Relaxed structures: amorphous SiO2/HfO2 with an oxide layer of 50% Ac and 50% Pm

Each slab has the added oxide between SiO2 below and HfO2 above. Learned potentials melted, quenched and relaxed it. DFT then relaxed only its middle, for up to 12 steps.

A slab (Ac4Hf24O108Pm4Si24), relaxed in r2SCAN:
164
Lattice="10.5 0 0 0 10.5 0 0 0 30" pbc="T T F"
O 7.549 8.555 5.35
O 9.002 6.321 5.531
O 10.416 8.448 5.487
O 5.518 10.246 5.694
O 6.22 2.295 5.881
Si 8.935 7.883 5.891
O 3.552 1.296 5.991
O 8.865 1.651 6.074
O 2.024 6.709 6.144
O 2.268 9.375 6.103
O 0.997 1.225 6.22
O 8.237 4.099 6.341
O 0.493 4.634 6.29
Si 5.123 1.172 6.372
Si 1.264 8.144 6.39
Si 6.49 9.203 6.429
Si 2.34 0.419 6.625
Si 7.66 2.62 6.593
Si 9.44 5.14 6.559
Si 10.136 1.412 7.045
Si 1.809 5.321 7.01
O 3.163 4.462 7.312
O 5.609 8.139 7.284
O 8.773 8.165 7.499
O 7.305 10.165 7.477
O 9.89 0.076 7.923
O 0.75 8.021 7.939
O 5.156 1.197 8.009
O 9.471 5.821 8.037
O 10.246 2.674 8.073
O 2.434 0.303 8.235
O 7.465 2.416 8.198
Si 8.641 9.618 8.201
O 1.423 5.681 8.563
O 5.323 3.706 8.71
Si 4.047 4.688 8.704
O 4.529 6.225 8.716
Si 0.167 6.698 8.736
Si 5.025 7.752 8.76
Si 6.013 2.256 8.906
O 3.753 8.69 9.177
Si 2.914 10.003 9.563
Si 10.174 2.808 9.692
O 8.459 9.754 9.806
O 6.143 7.73 9.955
O 3.253 4.347 10.081
O 10.042 7.239 10.079
O 9.23 1.663 10.285
O 1.175 2.72 10.318
O 9.513 4.175 10.275
O 6.09 1.704 10.402
O 1.707 9.34 10.415
O 3.757 0.498 10.534
Si 8.876 0.281 11.02
Si 2.117 3.824 11.114
Si 5.175 0.705 11.3
Si 6.473 8.229 11.461
O 5.837 9.73 11.513
O 1.071 5.025 11.56
Si 9.441 7.399 11.552
O 8.103 8.256 11.687
O 10.372 10.459 11.723
Si 9.984 4.672 11.767
Si 1.03 9.322 11.867
O 9.069 5.969 12.161
O 7.991 0.513 12.318
O 2.708 3.171 12.444
O 0.173 8.036 12.369
O 5.096 1.239 12.799
O 6.003 7.608 12.861
O 9.681 3.712 12.975
O 2.102 9.541 13.021
Ac 9.955 1.6 13.705
Pm 6.186 9.934 14.101
Pm 3.562 2.113 14.161
O 1.624 0.97 14.595
Si 2.245 9.938 14.624
Ac 6.962 6.146 14.715
O 3.843 10.115 14.835
O 8.514 0.125 15.001
O 4.72 6.426 15.514
O 7.093 8.339 15.65
O 1.305 9.025 15.598
O 6.015 1.257 15.687
O 4.481 3.464 15.824
O 9.2 6.496 15.817
O 9.185 2.822 15.918
Pm 9.35 8.778 16.142
Hf 7.887 1.428 16.425
Hf 4.092 5.236 16.831
O 2.1 5.446 16.834
Pm 10.33 4.757 16.929
O 2.946 1.547 17.061
Hf 4.811 2.02 17.177
O 6.461 5.363 17.264
O 8.085 10.357 17.594
Ac 1.901 7.859 17.827
O 6.819 2.25 18.113
Ac 6.469 7.927 18.159
O 10.343 6.633 18.381
O 4.233 6.681 18.409
O 0.26 10.012 18.381
O 0.697 2.77 18.484
O 4.696 3.636 18.455
Hf 1.748 1.006 18.573
O 2.895 9.836 18.616
O 5.404 10.18 18.572
O 8.841 4.02 18.893
Hf 6.875 4.437 18.91
Hf 7.074 0.571 19.4
O 7.659 6.241 19.61
O 7.984 9.294 19.861
O 3.206 1.469 19.967
Hf 10.06 2.908 20.096
O 8.701 1.387 20.169
Hf 9.586 6.367 20.175
Hf 4.128 9.93 20.183
Hf 9.828 9.958 20.198
Hf 4.044 3.276 20.373
O 2.965 4.844 20.444
Hf 3.93 6.648 20.422
O 2.799 8.165 20.442
O 0.638 1.103 20.644
O 5.397 8.198 20.599
O 5.733 4.536 20.668
O 0.162 4.751 20.749
O 0.035 8.128 20.686
O 5.673 1.118 20.755
O 4.451 2.948 22.378
O 9.703 2.951 22.368
O 4.452 6.445 22.377
O 9.704 6.444 22.367
O 4.456 9.945 22.376
O 9.707 9.944 22.367
O 1.731 2.94 22.57
O 6.978 2.944 22.573
O 1.731 6.44 22.572
O 6.98 6.443 22.573
O 1.733 9.94 22.567
O 6.981 9.943 22.568
Hf 0.621 1.189 22.852
Hf 5.868 1.192 22.861
Hf 0.617 4.69 22.855
Hf 5.866 4.694 22.863
Hf 0.621 8.189 22.852
Hf 5.869 8.193 22.861
Hf 3.201 2.939 23.962
Hf 8.456 2.943 23.955
Hf 3.203 6.439 23.962
Hf 8.457 6.441 23.956
Hf 3.203 9.939 23.959
Hf 8.457 9.941 23.953
O 4.499 1.193 24.333
O 9.751 1.195 24.322
O 4.496 4.694 24.336
O 9.749 4.695 24.329
O 4.498 8.192 24.333
O 9.751 8.191 24.324
O 2.056 1.188 24.383
O 7.311 1.192 24.383
O 2.055 4.688 24.385
O 7.309 4.693 24.386
O 2.056 8.191 24.383
O 7.31 8.194 24.384

A slab (Ac4Hf24O108Pm4Si24), relaxed in r2SCAN:
164
Lattice="10.5 0 0 0 10.5 0 0 0 30" pbc="T T F"
O 6.747 2.186 5.548
O 5.884 4.93 5.462
O 7.482 9.965 5.614
O 4.007 6.961 5.747
O 6.456 7.503 5.76
O 4.28 2.982 5.911
O 2.395 1.121 6.03
O 2.08 8.963 5.954
Si 5.82 3.424 6.118
O 1.711 3.65 6.114
O 1.597 6.34 6.084
Si 5.43 6.338 6.189
Si 7.099 0.85 6.415
Si 2.645 7.499 6.436
Si 7.484 8.54 6.426
O 9.919 5.189 6.533
O 8.898 7.745 6.473
Si 2.865 2.581 6.551
Si 1.023 4.974 6.725
Si 1.762 10.338 6.785
O 0.201 0.15 7.114
O 5.765 0.5 7.314
O 8.332 1.097 7.434
Si 9.241 6.435 7.363
O 6.34 3.605 7.659
O 5.428 6.012 7.805
O 2.886 7.628 8.04
O 7.07 8.876 7.974
O 7.943 5.783 8.054
Si 9.657 0.679 8.245
O 3.097 2.569 8.15
O 2.472 10.2 8.229
O 1.308 4.886 8.327
Si 6.574 5.019 8.441
O 10.321 6.966 8.484
Si 6.027 9.979 8.565
O 10.076 2.051 9.039
Si 3.154 8.936 8.962
Si 2.391 3.809 9.055
O 4.735 9.194 9.092
O 9.548 9.984 9.367
O 6.507 0.377 9.785
O 9.828 4.542 9.783
O 3.522 4.723 9.764
Si 10.134 6.137 9.928
O 6.499 4.967 10.028
O 1.556 3.089 10.24
Si 10.375 3.099 10.257
O 2.692 8.877 10.512
O 0.983 6.486 10.738
O 8.864 6.547 10.827
O 7.555 8.745 10.801
Si 8.868 9.732 10.82
O 6.614 2.588 10.89
Si 6.926 1.061 11.167
Si 3.751 5.297 11.256
O 4.216 6.864 11.331
O 8.49 0.693 11.389
Si 6.448 4.091 11.388
O 10.073 2.779 11.773
Si 8.254 7.65 11.831
Si 3.427 8.229 11.81
O 4.91 4.404 11.953
O 9.593 8.794 11.995
O 2.489 5.181 12.263
Si 1.359 6.373 12.317
O 6.261 0.561 12.544
O 7.323 4.434 12.64
O 4.431 9.146 12.646
Pm 1.543 1.824 12.691
O 2.184 7.746 12.766
O 3.671 1.151 12.872
O 7.499 7.203 13.122
Si 4.825 0.142 13.235
O 0.133 6.291 13.29
Pm 5.683 5.691 14.045
O 0.657 0.323 14.088
O 1.338 3.474 14.053
Ac 9.274 4.351 14.228
Pm 10.438 8.53 14.46
O 5.345 0.073 14.782
O 8.391 9.326 15.07
Hf 7.44 0.459 15.223
O 8.938 1.77 15.205
O 4.051 4.634 15.423
O 7.267 5.177 15.357
O 4.984 7.291 15.683
Hf 2.167 3.875 15.791
O 9.79 6.796 15.818
Hf 0.355 1.149 15.922
O 2.149 1.909 16.196
O 0.143 4.042 16.303
O 1.974 5.931 16.439
O 0.644 9.698 16.487
Ac 7.444 7.242 16.599
Hf 3.965 6.1 16.953
O 6.963 0.378 17.069
Ac 4.308 9.847 17.105
Hf 0.102 5.829 17.338
O 10.393 1.213 18.035
O 5.602 5.953 18.15
O 3.165 4.356 18.213
O 3.492 7.703 18.209
O 8.824 6.099 18.251
O 6.151 8.666 18.259
O 0.747 7.597 18.52
Hf 0.556 9.712 18.532
O 2.471 0.094 18.688
O 0.284 4.109 18.896
O 9.049 9.512 18.947
Hf 7.197 10.488 19.101
O 5.208 0.628 19.163
Hf 9.926 2.432 19.479
O 7.998 1.821 19.715
Pm 5.298 4.3 19.673
Hf 5.347 7.561 19.847
Hf 2.127 4.05 19.898
Hf 2.345 7.526 19.95
Ac 8.966 7.373 20.198
Hf 3.594 0.577 20.281
O 3.653 2.641 20.289
O 3.856 6.021 20.255
O 3.881 8.952 20.413
O 1.1 2.271 20.537
O 1.153 9.148 20.517
O 1.306 5.84 20.582
O 6.633 6.028 20.576
O 6.79 9.079 20.589
O 5.123 0.539 22.205
O 10.371 0.542 22.203
O 5.119 4.029 22.207
O 10.368 4.029 22.213
O 5.121 7.529 22.2
O 10.37 7.528 22.203
O 2.396 0.532 22.394
O 7.646 0.535 22.401
O 2.392 4.028 22.407
O 7.644 4.032 22.41
O 2.392 7.526 22.391
O 7.643 7.533 22.398
Hf 1.276 2.279 22.693
Hf 6.528 2.283 22.695
Hf 1.276 5.776 22.692
Hf 6.528 5.781 22.689
Hf 1.28 9.28 22.68
Hf 6.531 9.284 22.688
Hf 3.862 0.529 23.784
Hf 9.116 0.533 23.788
Hf 3.863 4.027 23.79
Hf 9.112 4.031 23.796
Hf 3.861 7.526 23.779
Hf 9.112 7.532 23.785
O 10.404 9.284 24.147
O 2.713 2.275 24.219
O 5.152 2.281 24.164
O 7.964 2.281 24.224
O 10.404 2.279 24.167
O 2.714 5.782 24.216
O 5.152 5.78 24.156
O 7.962 5.787 24.218
O 10.402 5.784 24.164
O 2.713 9.277 24.205
O 5.152 9.28 24.152
O 7.965 9.282 24.216

A slab (Ac4Hf24O108Pm4Si24), relaxed in r2SCAN:
164
Lattice="10.5 0 0 0 10.5 0 0 0 30" pbc="T T F"
O 0.84 8.941 5.418
O 9.098 7.178 5.66
O 5.346 7.885 5.737
O 3.725 9.862 5.681
O 8.989 4.465 5.923
O 6.382 10.398 5.872
O 1.665 0.791 5.985
O 8.192 1.866 6.078
O 2.261 3.598 6.149
O 4.191 5.452 6.114
O 6.791 5.821 6.138
Si 2.143 9.735 6.122
Si 9.937 8.491 6.197
Si 5.168 9.394 6.305
O 8.937 9.77 6.287
Si 8.383 5.905 6.407
Si 5.375 6.476 6.536
Si 7.77 0.373 6.586
Si 1.586 2.216 6.747
Si 9.028 3.075 6.774
Si 2.922 4.879 6.941
O 0.037 2.566 6.953
O 1.899 6.135 7.18
O 2.336 8.826 7.483
O 10.449 7.977 7.652
O 5.347 9.317 7.934
O 8.534 5.994 8.032
Si 1.474 7.513 7.96
O 2.355 1.893 8.133
O 5.153 6.781 8.133
O 7.542 0.557 8.181
O 8.458 3.424 8.273
O 3.437 4.273 8.372
Si 5.214 8.133 9.048
Si 8.52 4.809 9.143
Si 2.932 2.97 9.187
O 1.53 7.285 9.537
O 10.114 4.961 9.566
Si 7.534 0.56 9.794
O 3.85 8.407 9.858
O 4.108 2.297 10.05
O 1.772 3.518 10.227
O 6.321 7.791 10.173
O 8.385 9.733 10.18
O 6.004 0.445 10.356
O 7.75 4.474 10.509
O 8.181 1.848 10.582
Si 0.553 4.436 10.764
Si 4.72 1.191 11.081
Si 1.084 7.334 11.069
O 10.146 8.039 11.302
O 3.582 0.039 11.361
Si 8.408 3.237 11.412
Si 3.649 8.923 11.372
O 1.052 5.781 11.576
Si 8.887 9.043 11.557
O 10.017 3.562 11.701
Si 6.228 7.524 11.822
O 2.24 8.198 11.904
O 6.062 6.032 12.307
O 7.637 8.287 12.294
O 4.92 8.466 12.26
O 5.23 1.865 12.436
O 9.304 10.34 12.443
O 7.771 3.233 12.869
Pm 5.568 4.063 13.509
Pm 7.085 0.887 13.739
O 1.197 0.122 13.943
Si 10.125 10.406 13.906
O 1.492 4.35 14.329
O 9.852 8.883 14.432
O 9.319 1.243 14.488
O 3.767 6.055 14.495
Pm 9.816 4.056 14.659
Ac 1.804 8.267 14.804
O 5.96 7.887 14.897
O 6.45 2.458 15.009
Si 2.667 4.959 15.277
O 6.209 5.292 15.28
Si 5.183 6.553 15.353
O 3.661 3.714 15.611
O 9.705 6.007 15.644
O 3.286 9.726 15.603
O 7.529 10.255 15.724
Pm 8.236 7.8 15.793
Ac 2.198 1.348 16.212
O 1.887 5.976 16.317
Hf 8.906 1.065 16.603
O 9.976 2.833 16.569
O 10.485 10.456 16.66
O 4.643 6.842 16.834
Ac 5.288 9.501 16.935
Ac 5.747 3.354 17.189
O 9.833 8.082 17.384
Hf 0.269 6.332 17.641
O 4.72 1.219 17.928
O 7.05 8.029 17.987
O 7.598 1.464 18.1
O 1.926 2.632 18.203
O 9.361 4.965 18.163
O 2.088 10.408 18.232
O 6.716 5.16 18.41
O 4.143 4.665 18.499
Hf 0.22 9.573 18.552
Hf 0.03 3.335 18.678
Hf 5.072 6.428 18.821
O 1.37 7.829 18.786
O 4.507 8.401 18.924
O 10.206 1.274 18.975
O 1.192 5.085 18.983
O 8.984 9.781 19.677
Hf 2.068 1.24 19.859
Hf 5.099 1.194 19.887
Hf 2.804 4.437 19.932
Hf 8.041 5.1 19.852
Hf 7.658 8.297 19.863
Hf 8.294 1.308 19.994
O 9.014 6.828 19.979
Hf 2.857 8.501 19.995
O 8.978 3.254 20.063
O 3.672 2.574 20.224
O 3.438 6.451 20.199
O 6.455 2.644 20.354
O 6.526 10.21 20.36
O 3.651 10.395 20.365
O 1.128 3.025 20.521
O 6.402 6.596 20.453
O 1.114 9.922 20.488
O 2.358 1.258 22.084
O 7.607 1.269 22.076
O 2.36 4.764 22.083
O 7.61 4.755 22.076
O 2.356 8.261 22.084
O 7.605 8.257 22.075
O 5.08 1.263 22.27
O 10.333 1.263 22.27
O 5.083 4.761 22.268
O 10.336 4.763 22.275
O 5.079 8.263 22.271
O 10.33 8.262 22.27
Hf 0.952 3.012 22.566
Hf 6.204 3.012 22.561
Hf 0.952 6.513 22.568
Hf 6.199 6.512 22.558
Hf 0.95 10.012 22.566
Hf 6.196 10.012 22.559
Hf 3.618 1.26 23.666
Hf 8.865 1.262 23.66
Hf 3.62 4.76 23.664
Hf 8.865 4.759 23.662
Hf 3.615 8.26 23.667
Hf 8.863 8.26 23.659
O 2.329 3.013 24.036
O 7.576 3.014 24.037
O 2.326 6.513 24.039
O 7.574 6.509 24.028
O 2.324 10.011 24.038
O 7.573 10.013 24.024
O 4.771 3.011 24.089
O 10.018 3.01 24.09
O 4.769 6.51 24.087
O 10.015 6.513 24.091
O 4.766 10.012 24.091
O 10.013 10.011 24.088

A slab (Ac4Hf24O108Pm4Si24), relaxed in r2SCAN:
164
Lattice="10.5 0 0 0 10.5 0 0 0 30" pbc="T T F"
O 9.739 0.756 5.34
O 1.187 9.284 5.47
O 9.006 8.667 5.668
O 8.738 3.546 5.767
O 8.251 6.157 5.752
Si 10.173 9.781 5.927
O 2.245 6.961 6.127
O 3.973 8.956 6.069
O 6.047 0.08 6.185
Si 9.345 2.083 6.251
O 5.645 2.652 6.277
O 3.972 4.904 6.276
O 6.487 8.022 6.338
Si 2.411 8.58 6.342
Si 8.047 7.609 6.465
Si 8.325 4.835 6.689
Si 5.438 9.182 6.745
O 3.032 2.526 6.795
O 0.265 2.458 6.917
Si 4.377 3.445 6.908
Si 6.451 1.424 6.989
O 8.058 1.578 7.111
Si 2.793 5.747 7.055
Si 1.647 2.975 7.549
O 1.712 4.614 7.527
O 6.914 4.845 7.536
O 10.213 9.863 7.548
O 9.506 5.06 7.801
O 2.159 9.079 7.878
O 8.411 7.379 8.074
O 3.34 6.514 8.368
O 5.422 9.258 8.388
O 5.941 1.275 8.522
O 4.755 3.789 8.469
O 0.404 7.352 8.471
Si 0.667 8.96 8.491
Si 9.608 6.411 8.7
Si 6.05 4.673 8.917
O 1.731 2.239 8.979
Si 5.552 10.492 9.416
O 5.477 5.968 9.696
O 7.255 4.039 9.873
Si 3.96 6.567 9.859
O 0.588 9.406 10.013
O 9.921 3.188 10.116
O 9.307 5.823 10.196
O 4.183 0.169 10.277
Si 0.938 2.576 10.354
O 3.907 8.082 10.364
Si 8.729 4.295 10.542
O 6.586 10.083 10.529
O 8.939 0.453 10.884
O 3.138 5.723 10.982
O 0.827 1.23 11.233
Si 3.874 9.416 11.268
Si 0.837 10.108 11.427
O 1.678 3.474 11.473
Si 7.88 9.902 11.455
O 8.246 8.374 11.605
O 2.392 9.712 11.868
O 8.628 4.165 12.135
O 1.067 7.061 12.174
Si 2.397 6.202 12.362
Pm 9.26 1.875 12.539
O 4.862 9.178 12.522
O 0.076 9.833 12.801
O 7.547 0.129 12.979
Ac 9.176 6.837 13.001
Si 1.823 3.365 13.116
O 3.443 7.127 13.227
O 2.117 4.974 13.427
Si 4.643 8.157 13.805
O 3.051 2.697 13.879
O 0.408 2.941 13.852
Pm 1.679 8.691 14.082
O 5.961 7.385 14.274
Si 7.997 10.278 14.538
O 9.085 1.024 14.731
O 8.509 8.774 14.7
O 0.327 6.983 14.767
O 3.852 8.926 14.963
O 6.859 10.482 15.684
Pm 2.838 4.026 15.773
Hf 10.007 2.312 16.001
Pm 6.832 8.044 16.245
O 8.452 3.474 16.292
O 1.167 8.963 16.275
O 1.447 2.343 16.444
Ac 6.156 2.405 16.469
O 4.817 4.537 16.729
O 8.771 6.947 16.703
Hf 0.225 7.28 16.677
O 1.359 5.479 16.794
O 9.701 1.018 17.496
O 4.258 1.14 17.586
Ac 1.822 0.214 17.686
O 6.344 6.559 18.239
Ac 8.485 5.131 18.271
O 6.867 1.204 18.549
O 10.021 9.053 18.477
O 6.829 9.172 18.478
O 10.468 3.642 18.566
O 3.186 3.733 18.585
O 6.483 3.751 18.631
O 3.609 9.178 18.601
Hf 1.539 4.986 18.748
Hf 4.906 5.172 18.777
Hf 8.545 10.435 18.78
O 0.247 6.525 18.898
Hf 5.169 10.468 18.889
O 3.069 6.322 19.005
O 1.586 1.489 19.931
Hf 6.731 7.741 20.083
O 8.758 1.362 20.179
Hf 3.299 2.599 20.239
Hf 6.843 2.565 20.192
Hf 10.356 2.584 20.228
O 8.438 6.75 20.182
Hf 3.43 7.944 20.154
Hf 10.116 7.975 20.16
O 4.943 1.397 20.309
O 5.088 6.642 20.404
O 8.492 3.821 20.622
O 4.965 3.949 20.62
O 1.541 8.728 20.592
O 5.127 9.206 20.642
O 8.488 9.278 20.604
O 1.534 4.022 20.681
O 3.284 2.77 22.299
O 6.772 2.767 22.302
O 10.26 2.769 22.297
O 3.294 8.021 22.292
O 6.784 8.018 22.297
O 10.274 8.02 22.295
O 3.28 0.049 22.486
O 6.778 0.049 22.494
O 10.275 0.047 22.488
O 3.282 5.296 22.495
O 6.778 5.298 22.501
O 10.277 5.295 22.495
Hf 1.527 4.189 22.779
Hf 5.03 4.183 22.788
Hf 8.524 4.182 22.785
Hf 1.529 9.438 22.772
Hf 5.031 9.434 22.776
Hf 8.526 9.433 22.778
Hf 3.276 1.519 23.88
Hf 6.774 1.52 23.887
Hf 10.271 1.52 23.88
Hf 3.285 6.774 23.88
Hf 6.783 6.774 23.887
Hf 10.28 6.772 23.881
O 1.519 2.819 24.247
O 1.535 8.072 24.244
O 1.525 0.379 24.298
O 5.022 0.374 24.303
O 8.527 0.374 24.305
O 5.024 2.817 24.265
O 8.518 2.817 24.263
O 1.531 5.632 24.304
O 5.03 5.628 24.312
O 8.533 5.627 24.309
O 5.035 8.07 24.255
O 8.531 8.069 24.258

A slab (Ac4Hf24O108Pm4Si24), relaxed in r2SCAN:
164
Lattice="10.5 0 0 0 10.5 0 0 0 29" pbc="T T F"
O 0.157 7.94 5.048
O 8.508 2.124 5.081
O 2.84 7.321 5.131
O 8 7.351 5.091
O 0.565 1.267 5.235
O 2.162 9.77 5.245
O 5.884 2.443 5.32
O 5.411 6.386 5.296
O 7.429 4.682 5.449
O 9.048 9.944 5.446
O 3.276 1.653 5.451
Si 1.643 8.293 5.628
Si 9.534 1 5.713
Si 9.2 8.319 5.697
Si 7.337 3.072 5.754
Si 6.974 6.236 5.767
Si 1.981 0.748 5.86
Si 3.934 6.487 5.99
O 3.195 5.057 6.215
Si 4.66 1.943 6.27
O 4.979 0.571 7.086
O 1.437 8.235 7.225
O 9.583 1.3 7.317
O 9.196 7.953 7.3
O 7.467 2.858 7.362
O 4.41 3.12 7.359
O 7.012 6.582 7.368
O 4.149 7.168 7.432
O 1.915 0.639 7.506
Si 3.121 4.091 7.503
O 1.792 3.168 7.635
O 7.395 0.229 7.932
Si 8.22 1.629 8.12
Si 5.835 0.018 8.339
Si 8.152 7.243 8.329
Si 1.863 1.843 8.597
O 3.057 5.054 8.806
Si 1.483 8.381 8.796
O 5.308 9.081 8.809
Si 4.403 7.773 8.864
O 9.017 5.942 8.958
O 2.925 8.282 9.405
O 5.598 1.091 9.546
O 3.215 1.977 9.488
O 7.634 8.117 9.519
O 0.738 1.423 9.64
O 8.412 1.983 9.646
O 4.925 6.606 9.846
O 0.342 8.438 9.859
O 5.024 3.889 9.994
Si 4.027 5.206 10.093
Si 4.638 2.207 10.285
Si 9.104 5.489 10.515
O 9.719 3.953 10.744
Si 8.95 2.522 11.06
O 10.392 6.297 11.21
Si 1.007 1.268 11.27
O 7.74 5.688 11.306
O 3.348 5.38 11.502
Si 0.035 7.911 11.497
O 1.772 10.363 11.5
O 9.93 1.403 11.756
O 4.868 2.182 11.832
O 1.803 2.482 11.844
Ac 6.665 8.178 11.814
O 7.784 2.776 12.101
Pm 6.046 4.309 12.242
O 9.245 8.497 12.174
O 1.367 8.066 12.435
O 3.889 8.639 12.403
Si 2.467 9.351 12.601
Ac 1.255 4.468 12.726
O 5.784 6.368 13.217
O 7.112 9.566 13.751
O 3.315 4.166 13.87
O 2.409 10.063 14.048
Pm 3.816 6.733 14.064
Ac 7.598 1.319 14.161
O 5.859 3.282 14.243
O 0.003 3.259 14.62
Si 4.335 3.451 14.861
O 8.238 4.508 14.943
O 10.421 5.97 14.906
Ac 8.925 8.517 14.984
O 9.473 0.321 15.255
Si 9.801 4.509 15.293
O 4.806 4.887 15.74
O 3.96 8.272 15.69
Hf 3.47 10.084 15.787
O 4.045 2.187 15.863
O 2.48 5.93 15.993
Hf 6.74 4.178 16.225
O 6.929 2.269 16.446
Pm 0.15 1.387 16.812
O 0.009 8.147 16.848
O 10.172 4.487 16.907
Hf 0.716 6.358 16.917
O 5.108 10.453 16.932
O 7.795 8.43 17.2
O 2.094 10.321 17.187
Hf 3.614 5.109 17.435
O 2.339 3.633 17.607
O 7.654 5.118 17.689
Hf 5.35 1.769 17.767
O 5.367 3.896 17.933
O 9.547 10.364 18.151
O 9.282 2.491 18.381
O 2.135 6.403 18.469
O 10.006 6.387 18.649
O 4.739 6.617 18.608
Hf 9.2 8.278 18.624
Pm 6.048 8.915 18.611
O 6.758 1.031 18.919
Hf 9.37 4.448 18.924
O 3.734 1.466 19.085
O 1.09 1.402 19.24
Hf 2.218 10.272 19.216
Hf 6.351 5.433 19.296
Hf 2.331 2.956 19.419
O 7.37 7.045 19.443
Hf 8.662 0.903 19.495
O 3.791 8.857 19.811
O 0.637 4.037 19.922
O 3.797 4.576 19.857
O 0.746 9.084 19.862
O 7.902 9.453 19.889
O 7.663 4.053 19.976
Hf 3.169 6.787 19.962
O 2.359 0.209 21.532
O 5.857 0.216 21.528
O 9.354 0.212 21.529
O 2.358 5.46 21.533
O 5.856 5.467 21.53
O 9.357 5.461 21.528
O 2.356 2.931 21.724
O 5.856 2.939 21.722
O 9.357 2.934 21.724
O 2.356 8.181 21.726
O 5.856 8.189 21.729
O 9.357 8.184 21.719
Hf 0.608 4.048 22.014
Hf 4.106 4.052 22.014
Hf 7.607 4.053 22.011
Hf 0.607 9.298 22.011
Hf 4.105 9.301 22.016
Hf 7.607 9.303 22.012
Hf 2.356 1.462 23.116
Hf 5.856 1.466 23.113
Hf 9.355 1.463 23.114
Hf 2.356 6.712 23.117
Hf 5.856 6.715 23.117
Hf 9.356 6.714 23.111
O 0.605 0.168 23.483
O 4.107 0.17 23.489
O 7.606 0.17 23.487
O 0.606 2.61 23.543
O 4.106 2.611 23.54
O 7.605 2.613 23.538
O 0.606 5.418 23.485
O 4.107 5.42 23.489
O 7.607 5.42 23.485
O 0.603 7.861 23.54
O 4.104 7.861 23.544
O 7.609 7.863 23.539

A slab (Ac4Hf24O108Pm4Si24), relaxed in r2SCAN:
164
Lattice="10.5 0 0 0 10.5 0 0 0 30" pbc="T T F"
O 2.934 7.616 5.262
O 2.021 5.082 5.416
O 2.283 10.496 5.63
O 10.009 3.853 5.781
O 4.697 5.555 5.821
Si 3.159 6.142 5.946
O 1.854 2.555 6.036
O 7.084 4.106 6.037
Si 2.674 8.983 6.144
Si 1.091 3.98 6.214
O 6.705 0.15 6.395
Si 2.622 1.268 6.614
O 4.266 1.364 6.602
Si 8.585 3.684 6.628
O 9.384 10.019 6.591
Si 6.032 5.204 6.711
O 4.204 9.258 6.722
Si 5.177 0.056 7.001
O 8.49 2.088 6.971
O 6.965 6.523 6.964
O 1.292 8.655 6.976
Si 8.154 0.487 7.122
O 9.471 7.399 7.194
Si 10.236 8.835 7.387
O 2.877 6.383 7.534
O 1.141 4.42 7.781
O 8.774 4.814 7.808
Si 8.352 6.4 7.827
O 2.164 1.002 8.174
O 5.543 4.683 8.184
Si 2.068 5.465 8.597
O 5.476 10.496 8.564
O 8.065 0.122 8.7
O 10.206 9.215 8.968
O 4.251 2.462 9.252
O 7.881 6.695 9.288
Si 4.641 4.042 9.387
O 3.162 4.61 9.382
Si 2.908 1.533 9.567
O 1.573 6.444 9.8
Si 8.991 9.87 9.846
Si 5.133 10.219 10.132
O 9.653 4.287 10.211
O 3.597 0.322 10.391
O 1.741 2.14 10.509
Ac 8.086 2.624 10.725
O 5.495 4.369 10.742
O 8.048 8.819 10.656
Si 7.864 7.216 10.784
O 4.969 8.787 10.759
O 9.474 0.461 10.911
O 6.223 0.618 11.002
Si 2.097 6.37 11.391
Si 9.896 5.212 11.463
O 3.711 6.024 11.55
O 6.567 6.613 11.513
O 9.236 6.694 11.473
Si 5.288 5.625 11.894
O 0.947 5.317 11.973
Si 1.436 1.914 12.108
O 1.863 7.667 12.288
O 1.438 0.346 12.496
O 10.375 2.361 12.582
O 8.966 4.456 12.635
Pm 3.647 9.094 12.614
Si 6.439 0.744 12.691
O 6.799 2.325 12.74
O 2.404 2.926 12.864
O 7.848 0.016 13.117
Hf 9.919 10.427 13.092
O 5.54 5.056 13.381
O 5.197 0.1 13.462
O 5.041 7.598 13.483
O 9.831 8.596 13.556
Si 9.778 3.502 13.695
Si 2.948 3.435 14.319
O 4.407 2.691 14.403
O 0.342 4.36 14.5
O 2.916 5.036 14.45
Ac 7.369 8.299 14.477
O 8.825 2.789 14.735
Ac 0.669 6.859 14.651
O 10.395 0.473 14.934
Pm 6.586 3.345 14.895
Hf 4.503 6.306 14.896
O 3.032 7.655 15.294
O 2.3 2.626 15.574
O 8.575 6.418 15.646
O 2.393 0.012 15.755
Hf 4.002 1.335 15.915
O 6.081 1.403 15.959
O 5.949 7.087 15.998
Si 0.764 10.392 16.169
O 5.181 4.608 16.333
O 0.808 8.778 16.442
O 7.671 9.408 16.514
Ac 0.093 3.057 16.674
Hf 2.871 8.751 17.037
Hf 7.272 5.989 17.143
O 4.548 10.083 17.121
O 7.972 4.121 17.448
Hf 6.657 0.162 17.458
O 0.387 0.764 17.472
O 4.135 2.156 17.749
O 2.689 7.111 18.089
O 2.351 4.093 18.24
Hf 4.432 4.383 18.227
O 7.832 1.411 18.373
O 5.461 6.075 18.443
O 8.021 7.038 18.654
O 2.451 9.954 18.706
O 10.222 3.544 18.925
Hf 3.895 0.718 19.104
Hf 8.262 3.112 19.279
O 5.774 10.064 19.439
O 5.863 3.64 19.484
O 0.473 8.368 19.68
Pm 0.506 0.186 19.944
Hf 1.414 3.881 19.983
Hf 2.042 7.087 19.964
Pm 5.953 7.607 19.98
Hf 9.316 7.398 20.082
O 2.273 1.914 20.206
O 0.282 5.784 20.309
O 2.974 5.262 20.386
O 9.472 1.817 20.554
O 3.599 8.24 20.562
O 8.42 9.081 20.64
O 4.741 1.494 20.724
O 8.087 4.573 20.738
Hf 6.19 0.196 21.467
Hf 6.164 3.995 21.46
O 5.301 5.864 21.512
O 7.075 2.141 21.678
O 7.774 6.993 21.718
O 5.691 8.578 22.049
O 2.164 10.387 22.047
O 1.8 3.742 22.173
O 2.018 7.002 22.187
O 10.175 10.362 22.171
Hf 3.376 1.75 22.309
Hf 9.015 5.43 22.427
O 10.061 7.22 22.425
Hf 8.982 1.607 22.462
O 4.424 3.569 22.462
Hf 3.318 5.363 22.487
Hf 3.607 8.787 22.496
O 4.603 0.211 22.734
O 9.67 3.526 22.666
O 7.674 0.023 22.83
Hf 8.677 8.73 22.832
O 7.106 4.943 23.207
Hf 6.232 6.807 23.286
O 4.237 6.953 23.547
Hf 0.983 10.46 23.76
Hf 0.807 3.575 23.867
Hf 0.921 7.113 23.886
O 2.195 1.792 23.972
O 2.276 8.838 24.126
O 10.191 1.61 24.154
O 2.187 5.218 24.195
O 10.211 5.401 24.207
O 7.507 7.933 24.237
O 10.249 8.87 24.311
